Relaxed point defects in Ag2BeSiS4 (I-4)

Each is one defect in a periodic cell, named by the atoms that it adds and removes. Nearby atoms may have rearranged, and its site needn't be the most stable one. Unless it was free, the lattice is the bulk crystal's, which may come from another functional.

One interstitial Ni atom (Ag12Be6NiS24Si6, charge +2, atomic moments summing to 1.9 μB), relaxed in HSE06:
49
Lattice="-8.4421 2.814 -4.8256 -2.814 8.4421 4.8256 2.814 8.4421 -4.8256" pbc="T T T"
Ag -5.608 11.241 -9.601
Ag -5.114 8.89 -7.525
S -7.106 6.652 -6.158
S -7.006 12.233 -6.055
S -4.097 10.352 -5.918
Be -5.615 5.635 -4.875
Ag -2.832 14.016 -4.863
Ag -8.466 8.356 -4.768
Be -0.04 11.233 -4.782
Be -5.639 11.251 -4.793
Ag -2.866 8.468 -4.739
Ag -8.457 13.756 -4.718
S -6.763 15.41 -3.752
S -6.647 4.235 -3.68
S 0.995 6.942 -3.67
S -4.61 7.012 -3.673
S -6.666 9.793 -3.685
S -1.043 9.788 -3.596
S -4.611 12.675 -3.628
Ag -2.804 5.645 -2.471
Si -5.558 2.879 -2.437
Ag -8.401 5.596 -2.421
Si -5.649 8.4 -2.433
Si -0.042 8.386 -2.357
Ag -8.397 11.18 -2.443
Ag -2.875 11.196 -2.407
Si -5.694 14.052 -2.441
S -4.138 3.886 -1.214
S -1.414 7.318 -1.16
S -7.049 7.376 -1.194
S -4.234 9.414 -1.193
S -9.867 9.482 -1.178
S -7.078 13.014 -1.222
S -1.462 13.023 -1.152
S -4.345 15.192 -1.25
S -1.493 1.668 -1.119
Be -2.957 14.167 -0.211
Be -8.443 8.432 -0.055
Ag -5.68 11.201 -0.115
Be -2.868 8.34 -0.023
S -3.895 6.962 1.198
S -1.855 9.736 1.231
S -7.427 9.843 1.169
S -3.825 12.571 1.157
Ni -1.413 13.001 1.242
S -1.793 4.16 1.25
Ag -5.654 8.435 2.323
Si -2.797 5.619 2.415
Si -2.94 11.093 2.464

One interstitial Ni atom (Ag12Be6NiS24Si6, charge +1, atomic moments summing to 1 μB), relaxed in HSE06:
49
Lattice="-8.4421 2.814 -4.8256 -2.814 8.4421 4.8256 2.814 8.4421 -4.8256" pbc="T T T"
Ag -5.14 8.392 -7.163
Ag -5.626 14.054 -7.248
S -4.206 10.309 -5.992
S -7.064 12.329 -6.006
S -7.152 6.564 -5.941
Ag -2.794 8.495 -4.853
Be -5.558 5.643 -4.802
Be -5.66 11.291 -4.824
Ag -2.837 14.058 -4.85
S -4.556 7.077 -3.669
S 1.018 7.167 -3.714
S -6.656 9.845 -3.663
S -6.616 15.364 -3.747
S -6.623 4.252 -3.642
S -1.078 9.907 -3.64
S -4.566 12.633 -3.632
Ni 0.698 5.368 -2.525
Ag -2.83 5.619 -2.452
Ag -2.848 16.799 -2.456
Si -5.598 2.833 -2.431
Si -5.622 8.447 -2.428
Si -0.04 8.524 -2.419
Ag -8.415 11.206 -2.388
Ag -2.837 11.252 -2.372
Si -5.604 14.032 -2.431
S -1.485 1.681 -1.194
S -4.195 3.87 -1.212
S -7.027 7.401 -1.225
S -1.438 7.424 -1.242
S -9.855 9.45 -1.189
S -4.237 9.485 -1.172
S -7.048 13.042 -1.213
S -1.409 13.03 -1.202
S -4.252 15.095 -1.168
Ag -5.735 11.217 -0.078
Ag -11.132 11.309 -0.056
Be -2.797 14.075 -0.083
Be -2.828 2.818 -0.014
Be -8.426 8.422 -0.04
Be -2.841 8.417 -0.013
Ag -0.09 11.24 0.02
Ag -0.093 5.727 0.109
S -1.775 4.197 1.186
S -3.858 6.996 1.157
S -7.422 9.816 1.2
S -1.78 9.768 1.207
S -3.819 12.602 1.202
Si -2.816 5.613 2.389
Si -2.864 11.106 2.431

One interstitial Ni atom (Ag12Be6NiS24Si6), loosely relaxed in HSE06:
49
Lattice="-8.4421 2.814 -4.8256 -2.814 8.4421 4.8256 2.814 8.4421 -4.8256" pbc="T T T"
Ag -5.643 11.28 -9.615
Ag -5.426 8.357 -7.117
S -4.216 10.265 -6.012
S -7.037 12.33 -6.002
S -7.052 6.609 -5.843
Be -5.517 5.659 -4.78
Ag -2.822 8.476 -4.827
Be -5.635 11.276 -4.829
S -6.605 4.217 -3.655
S -1.008 9.853 -3.662
S -6.652 15.43 -3.706
S -4.511 7.033 -3.575
S 0.997 6.99 -3.592
S -6.638 9.838 -3.649
S -4.574 12.663 -3.644
Ni 0.465 4.966 -2.627
Si -5.593 2.823 -2.407
Ag -8.418 5.604 -2.447
Ag -2.643 5.567 -2.435
Si -5.595 8.447 -2.412
Si 0.003 8.469 -2.399
Ag -8.419 11.223 -2.405
Ag -2.788 11.246 -2.439
Si -5.591 14.09 -2.438
S -1.409 1.796 -1.191
S -4.191 3.883 -1.198
S -7.035 7.417 -1.227
S -1.442 7.465 -1.2
S -9.867 9.5 -1.17
S -4.223 9.523 -1.18
S -1.417 13.049 -1.23
S -7.036 13.077 -1.239
S -4.217 15.162 -1.215
Ag -5.87 11.144 -0.166
Be -2.862 14.042 -0.062
Be -2.801 2.833 -0.014
Ag -5.629 5.645 -0.026
Ag -0.054 5.716 -0.006
Be -8.454 8.431 -0.032
Be -2.827 8.482 0.011
Ag -0.077 11.279 0.015
S -3.951 12.543 0.961
S -1.761 4.233 1.186
S -3.835 7.026 1.16
S -7.434 9.787 1.231
S -1.771 9.831 1.219
Si -2.803 5.633 2.401
Ag -5.56 8.454 2.418
Si -2.804 11.272 2.406

One interstitial Ni atom (Ag12Be6NiS24Si6, charge +4, atomic moments summing to 3.4 μB), relaxed in HSE06:
49
Lattice="-8.4421 2.814 -4.8256 -2.814 8.4421 4.8256 2.814 8.4421 -4.8256" pbc="T T T"
Ag -5.632 8.441 -7.345
Si -2.956 11.242 -7.241
Ag -5.688 14.072 -7.226
S -7.005 6.697 -5.987
S -4.292 10.17 -6.009
S -7.055 12.326 -5.988
Be -5.649 5.609 -4.799
Ag -8.461 8.419 -4.779
Ag -2.834 8.484 -4.809
Be -5.654 11.25 -4.821
Ag -8.443 14.116 -4.791
Ag -2.846 14.105 -4.77
Be -0.023 11.23 -4.73
S -4.573 7.003 -3.676
S -6.679 9.81 -3.662
S -6.645 15.495 -3.684
S -6.767 4.223 -3.635
S 1.006 7.029 -3.629
S -1.076 9.823 -3.613
S -4.577 12.655 -3.627
Ni -2.843 2.823 -2.893
Si -5.619 8.386 -2.458
Ag -2.846 16.723 -2.452
Ag -2.787 5.792 -2.421
Si 0 8.436 -2.384
Ag -8.424 11.231 -2.427
Ag -2.805 11.281 -2.413
Si -5.641 14.094 -2.436
Si -0.002 14.058 -2.38
S -1.468 1.787 -1.272
S -4.223 3.812 -1.257
S -4.15 9.383 -1.251
S -7.021 7.353 -1.226
S -9.83 9.476 -1.198
S -1.441 13.018 -1.167
S -7.084 13.059 -1.24
S -4.281 15.125 -1.153
S -1.364 7.376 -1.118
Ag -5.475 11.322 -0.738
Be -8.413 8.398 -0.083
Be -2.844 14.126 -0.043
Ag -0.02 16.805 0.019
Be -2.776 8.406 0.056
S -1.771 4.197 1.208
S -3.837 6.983 1.172
S -1.729 9.837 1.202
S -7.409 9.914 1.2
S -3.866 12.593 1.223
Si -2.712 11.239 2.445
